Relaxed surfaces of BaMnO3 (R-3m)

Miller indices refer to the conventional cell with roughly a = 5.7 Å, c = 21.0 Å. A slab's termination, or an adsorbate's site, needn't be the most stable one. Unless it was free, the lattice is the bulk crystal's, which may come from another functional.

A (10-11) slab (18 Ba, 18 Mn and 54 O atoms), relaxed in r2SCAN+U:
90
Lattice="5.6728 0 0 0 14.3539 0 0 0 30.1495" pbc="T T F"
O 0 7.483 8.142
Ba 2.836 7.086 8.176
O 0 2.617 9.087
Ba 2.836 2.732 9.051
Ba 0 9.941 9.074
O 2.836 9.707 9.178
O 1.278 5.221 9.275
O 4.395 5.221 9.275
O 1.604 12.344 9.367
O 4.069 12.344 9.367
Mn 0 6.609 9.734
Mn 2.836 13.672 9.898
O 1.49 0.576 10.206
O 4.183 0.576 10.206
Mn 0 4.164 10.202
Mn 2.836 11.267 10.242
O 1.45 7.69 10.426
O 4.223 7.69 10.426
Mn 0 1.697 10.721
Mn 2.836 8.889 10.941
O 1.255 3.093 11.171
O 4.418 3.093 11.171
O 1.573 10.275 11.281
O 4.1 10.275 11.281
O 0 5.575 11.437
O 2.836 12.805 11.477
Ba 0 12.794 11.589
Ba 2.836 5.578 11.686
O 0 1.081 12.602
Ba 2.836 1.156 12.671
Ba 0 8.27 12.753
O 2.836 8.353 12.773
Ba 0 3.825 13.663
Ba 2.836 10.994 13.756
O 2.836 3.773 13.906
O 0 10.898 13.987
O 1.585 6.319 14.123
O 4.088 6.319 14.123
O 1.25 13.459 14.067
O 4.423 13.459 14.067
Mn 0 0.505 14.445
Mn 2.836 7.702 14.563
O 1.419 1.686 14.993
O 4.253 1.686 14.993
Mn 2.836 5.27 15.075
Mn 0 12.447 15.075
O 1.419 8.853 15.156
O 4.253 8.853 15.156
Mn 2.836 2.837 15.586
Mn 0 10.035 15.704
O 1.585 4.221 16.026
O 4.088 4.221 16.026
O 1.25 11.434 16.082
O 4.423 11.434 16.082
O 2.836 6.767 16.244
O 0 13.996 16.163
Ba 2.836 13.899 16.393
Ba 0 6.715 16.487
O 2.836 2.187 17.377
Ba 0 2.27 17.397
Ba 2.836 9.384 17.479
O 0 9.459 17.548
Ba 2.836 4.962 18.464
Ba 0 12.1 18.56
O 0 4.964 18.712
O 2.836 12.089 18.673
O 1.573 0.265 18.868
O 4.1 0.265 18.868
O 1.255 7.447 18.978
O 4.418 7.447 18.978
Mn 2.836 1.651 19.209
Mn 0 8.843 19.428
O 1.45 2.849 19.723
O 4.223 2.849 19.723
Mn 0 6.376 19.948
O 1.49 9.963 19.943
O 4.183 9.963 19.943
Mn 2.836 13.627 19.907
Mn 2.836 11.222 20.252
Mn 0 3.931 20.416
O 1.604 12.55 20.783
O 4.069 12.55 20.783
O 1.278 5.319 20.875
O 4.395 5.319 20.875
O 2.836 0.833 20.972
Ba 0 0.598 21.076
Ba 2.836 7.808 21.099
O 0 7.923 21.062
O 0 3.057 22.007
Ba 2.836 3.454 21.974

A (10-11) slab (18 Ba, 18 Mn and 54 O atoms), relaxed in r2SCAN+U with the first 30 atoms held:
90
Lattice="5.6728 0 0 0 14.3539 0 0 0 29.1008" pbc="T T F"
Ba 0 3.823 12.683
Ba 2.836 11 12.683
O 2.836 3.746 12.901
O 0 10.923 12.901
O 1.587 6.3 13.044
O 4.086 6.3 13.044
O 1.25 13.476 13.044
O 4.423 13.476 13.044
Mn 0 0.515 13.458
Mn 2.836 7.692 13.458
O 1.418 1.681 14.026
O 4.255 1.681 14.026
Mn 2.836 5.27 14.026
O 1.418 8.858 14.026
O 4.255 8.858 14.026
Mn 0 12.447 14.026
Mn 2.836 2.847 14.594
Mn 0 10.024 14.594
O 1.587 4.24 15.008
O 4.086 4.24 15.008
O 1.25 11.417 15.008
O 4.423 11.417 15.008
O 2.836 6.793 15.151
O 0 13.97 15.151
Ba 0 6.717 15.369
Ba 2.836 13.894 15.369
Ba 0 2.242 16.418
O 2.836 2.242 16.418
O 0 9.419 16.418
Ba 2.836 9.419 16.418
Ba 2.836 2.84 8.031
Ba 0 10.017 8.031
O 0 2.639 8.111
O 2.836 9.816 8.11
O 1.24 5.212 8.357
O 4.433 5.212 8.357
O 1.597 12.389 8.357
O 4.076 12.389 8.357
Mn 0 6.533 8.901
Mn 2.836 13.71 8.901
O 1.487 0.604 9.222
O 4.186 0.604 9.222
Mn 0 4.128 9.213
O 1.349 7.781 9.222
O 4.323 7.781 9.222
Mn 2.836 11.305 9.213
Mn 0 1.704 9.756
Mn 2.836 8.881 9.756
O 1.261 3.095 10.207
O 4.411 3.095 10.207
O 1.575 10.272 10.207
O 4.098 10.272 10.207
O 0 5.663 10.478
O 2.836 12.84 10.477
Ba 2.836 5.654 10.57
Ba 0 12.83 10.57
O 0 1.103 11.621
O 2.836 8.28 11.621
Ba 2.836 1.183 11.667
Ba 0 8.36 11.666
Ba 2.836 4.979 17.438
Ba 0 12.156 17.438
O 0 4.978 17.705
O 2.836 12.155 17.705
O 1.58 0.261 17.893
O 4.093 0.261 17.893
O 1.256 7.438 17.893
O 4.416 7.438 17.893
Mn 2.836 1.652 18.248
Mn 0 8.829 18.248
O 1.442 2.86 18.747
O 4.231 2.86 18.747
O 1.394 10.037 18.747
O 4.278 10.037 18.747
Mn 0 6.401 18.903
Mn 2.836 13.578 18.903
Mn 0 3.966 19.423
Mn 2.836 11.143 19.423
O 1.271 5.36 19.855
O 4.402 5.36 19.855
O 1.565 12.537 19.855
O 4.108 12.537 19.855
O 2.836 0.852 19.991
O 0 8.029 19.991
Ba 0 0.68 20.056
Ba 2.836 7.857 20.056
O 0 3.12 21.031
Ba 2.836 3.496 20.966
O 2.836 10.297 21.031
Ba 0 10.673 20.966

A (10-14) slab (18 Ba, 18 Mn and 54 O atoms), relaxed in r2SCAN+U:
90
Lattice="5.6728 0 0 0 19.1556 0 0 0 26.5526" pbc="T T F"
O 2.773 4.678 7.499
O 2.774 14.256 7.499
Mn 2.773 3.1 8.013
Mn 2.773 12.678 8.013
O 1.502 1.791 8.322
O 4.045 1.791 8.322
O 1.501 11.369 8.322
O 4.045 11.369 8.322
Ba 5.61 9.102 9.255
Ba 5.61 18.68 9.255
O 2.773 9.045 9.483
O 2.773 18.623 9.483
Mn 2.773 1.341 9.632
Mn 2.773 10.919 9.632
Ba 2.773 6.147 9.789
O 5.61 6.39 9.768
Ba 2.773 15.724 9.789
O 5.61 15.967 9.768
O 2.773 3.333 9.851
O 2.773 12.911 9.851
Ba 5.609 3.304 10.212
Ba 5.609 12.881 10.212
O 1.514 1.006 11.01
O 4.033 1.006 11.01
O 1.514 10.584 11.01
O 4.033 10.584 11.01
Mn 2.773 9.172 11.403
Mn 2.774 18.749 11.403
O 1.37 7.913 11.539
O 4.178 7.914 11.538
O 1.37 17.491 11.539
O 4.178 17.491 11.538
Mn 5.61 6.624 11.564
Mn 5.61 16.202 11.564
O 1.191 5.203 11.901
O 4.356 5.203 11.901
O 1.191 14.781 11.901
O 4.356 14.781 11.901
Ba 2.773 2.853 12.828
Ba 2.773 12.431 12.828
O 5.61 2.93 12.967
O 5.61 12.508 12.967
O 2.774 0 13.276
Ba 5.61 0 13.276
Mn 5.61 4.789 13.276
O 2.774 9.578 13.276
Ba 5.61 9.578 13.276
Mn 5.609 14.367 13.276
O 5.61 6.647 13.585
O 5.61 16.225 13.585
Ba 2.773 6.725 13.724
Ba 2.773 16.302 13.724
O 1.191 4.375 14.651
O 4.356 4.375 14.651
O 1.191 13.953 14.651
O 4.356 13.952 14.651
O 1.37 1.665 15.014
O 4.178 1.664 15.015
Mn 5.61 2.954 14.989
O 1.37 11.242 15.014
O 4.178 11.242 15.015
Mn 5.61 12.531 14.989
Mn 2.773 0.406 15.149
Mn 2.774 9.984 15.149
O 1.514 8.572 15.542
O 4.033 8.572 15.543
O 1.514 18.15 15.542
O 4.033 18.15 15.543
Ba 5.609 6.274 16.341
Ba 5.609 15.852 16.341
O 2.773 6.245 16.701
O 2.773 15.823 16.701
O 5.61 3.188 16.785
Ba 2.773 3.431 16.764
O 5.61 12.766 16.785
Ba 2.773 13.009 16.764
Mn 2.773 8.237 16.921
Mn 2.773 17.815 16.921
O 2.773 0.533 17.07
O 2.773 10.11 17.07
Ba 5.61 0.476 17.297
Ba 5.61 10.054 17.297
O 1.502 7.786 18.23
O 4.045 7.787 18.23
O 1.501 17.364 18.23
O 4.045 17.365 18.23
Mn 2.773 6.478 18.54
Mn 2.773 16.055 18.54
O 2.773 4.9 19.053
O 2.774 14.478 19.053

A (20-25) slab (18 Ba, 18 Mn and 54 O atoms), relaxed in r2SCAN+U with the first 42 atoms held:
90
Lattice="5.6728 0 0 -2.8364 16.1972 0 0 0 28.9126" pbc="T T F"
Ba 2.836 2.076 12.133
Mn 0 11.784 12.139
O -1.25 10.331 12.154
O 1.25 10.331 12.154
Ba 0 4.967 12.337
O 2.836 4.967 12.337
O -1.418 13.066 12.337
O 1.418 13.066 12.337
Ba 2.836 7.858 12.541
Mn 2.836 14.347 12.535
O -1.587 15.8 12.52
O 1.587 15.8 12.52
O 0 7.849 12.771
Mn 0 9.637 13.397
O 0 11.425 14.022
O 1.587 3.474 14.273
O 4.086 3.474 14.273
Mn 2.836 4.927 14.258
Ba 2.836 11.416 14.252
O 1.418 6.209 14.456
O 4.255 6.209 14.456
Ba 0 14.307 14.456
O 2.836 14.307 14.456
O -1.25 8.944 14.639
O 1.25 8.944 14.639
Ba 0 1.001 14.66
Mn 0 7.49 14.654
O 2.836 0.992 14.891
Mn 2.836 2.78 15.516
O 2.836 4.568 16.141
Ba 0 4.559 16.372
O -1.587 12.814 16.393
O 1.587 12.814 16.393
Mn 2.836 14.267 16.378
O 0 7.45 16.576
Ba 2.836 7.45 16.576
O -1.418 15.549 16.576
O 1.418 15.549 16.576
Mn 2.836 0.633 16.774
O 1.587 2.087 16.759
O 4.086 2.087 16.759
Ba 0 10.342 16.78
O 2.836 10.83 7.706
O 1.566 7.836 7.898
O 4.107 7.836 7.898
Mn 2.836 9.18 7.884
O 0 2.799 8.196
Ba 0 5.44 8.349
Ba 2.837 2.421 8.35
O 2.836 5.311 8.527
Mn 2.837 7.109 9.086
O 2.836 9.004 9.726
O 1.269 1.015 9.995
O 4.404 1.015 9.995
Mn 0 2.461 9.978
Ba 0 8.95 10.05
O 1.451 3.74 10.274
O 4.222 3.74 10.274
Ba 2.837 11.773 10.296
O 0 11.913 10.305
Mn 2.837 5.014 10.437
O 1.579 6.485 10.363
O 4.094 6.485 10.363
Ba 0 14.682 10.538
O 2.836 14.658 10.65
Mn 0 0.298 11.23
O 0 2.032 11.921
O 2.836 10.319 16.919
Mn 2.836 12.154 17.676
O 2.837 13.931 18.278
Ba 0 13.882 18.419
O 1.256 5.933 18.543
O 4.417 5.933 18.543
Mn 0 7.438 18.539
O 2.836 0.502 18.609
Ba 0 0.634 18.619
O -1.485 8.631 18.723
O 1.485 8.631 18.723
Mn 2.836 9.946 18.682
O -1.603 11.353 18.809
O 1.604 11.353 18.81
Ba 2.836 3.409 18.866
O 0 3.365 19.167
Mn 0 5.276 19.795
O 0 7.031 20.381
Ba 2.836 6.884 20.547
Mn 0 3.215 21.013
O 1.279 4.554 20.986
O 4.394 4.555 20.986
O -0.001 1.568 21.2

A (01-12) slab (18 Ba, 18 Mn and 54 O atoms), relaxed in r2SCAN+U:
90
Lattice="5.6728 0 0 0 15.4342 0 0 0 29.1452" pbc="T T F"
O 1.629 6.761 8.177
O 1.629 14.478 8.177
O 0.055 1.183 8.277
Ba 2.766 1.479 8.311
O 0.055 8.9 8.277
Ba 2.766 9.196 8.311
Mn 0.286 7.243 9.176
Mn 0.286 14.96 9.176
O 4.362 3.219 9.948
O 4.362 10.936 9.948
O 1.234 3.191 9.974
O 1.234 10.908 9.974
Mn 5.589 1.816 10.062
Mn 5.589 9.533 10.062
O 4.361 0.369 10.167
Ba 2.871 5.553 10.158
O 0.012 5.693 10.203
O 4.361 8.086 10.167
Ba 2.871 13.271 10.158
O 0.012 13.41 10.203
O 1.264 0.463 10.366
O 1.264 8.18 10.366
Mn 5.672 4.036 11.145
Mn 5.672 11.753 11.145
O 5.605 2.29 11.911
O 5.605 10.008 11.911
Ba 2.808 2.09 12.099
Ba 2.808 9.807 12.099
O 1.419 4.566 12.331
O 1.419 12.283 12.331
O 4.249 4.601 12.362
O 4.249 12.318 12.363
Ba 5.626 7.122 12.629
Ba 5.626 14.839 12.629
O 2.802 6.904 12.744
O 2.802 14.621 12.744
Mn 2.818 5.153 13.515
Mn 2.818 12.87 13.515
O 1.548 1.11 14.446
O 4.051 1.099 14.435
O 1.548 8.827 14.446
O 4.051 8.816 14.435
O 2.818 3.547 14.573
Ba 5.649 3.547 14.573
Mn 2.793 7.406 14.573
O 2.818 11.264 14.573
Ba 5.649 11.264 14.573
Mn 2.793 15.123 14.573
O 1.548 5.984 14.699
O 4.051 5.995 14.71
O 1.548 13.702 14.699
O 4.051 13.712 14.71
Mn 2.818 1.941 15.63
Mn 2.818 9.658 15.63
O 2.802 0.19 16.401
O 2.802 7.907 16.401
Ba 5.626 7.689 16.516
Ba 5.626 15.406 16.516
O 1.419 2.528 16.814
O 4.249 2.493 16.783
O 1.419 10.246 16.814
O 4.249 10.211 16.783
Ba 2.808 5.004 17.046
Ba 2.808 12.722 17.046
O 5.605 4.804 17.234
O 5.605 12.521 17.234
Mn 5.672 3.058 18
Mn 5.672 10.775 18
O 1.264 6.631 18.779
O 1.264 14.348 18.779
O 0.012 1.401 18.942
O 0.012 9.118 18.943
Ba 2.871 1.541 18.987
O 4.361 6.725 18.978
Ba 2.871 9.258 18.987
O 4.361 14.442 18.978
Mn 5.589 5.278 19.083
Mn 5.589 12.995 19.083
O 1.234 3.903 19.171
O 4.362 3.875 19.197
O 1.234 11.62 19.171
O 4.362 11.592 19.197
Mn 0.286 7.568 19.969
Mn 0.286 15.285 19.969
Ba 2.766 5.615 20.834
Ba 2.766 13.333 20.834
O 0.055 5.912 20.868
O 0.055 13.629 20.868
O 1.629 0.334 20.968
O 1.629 8.051 20.968
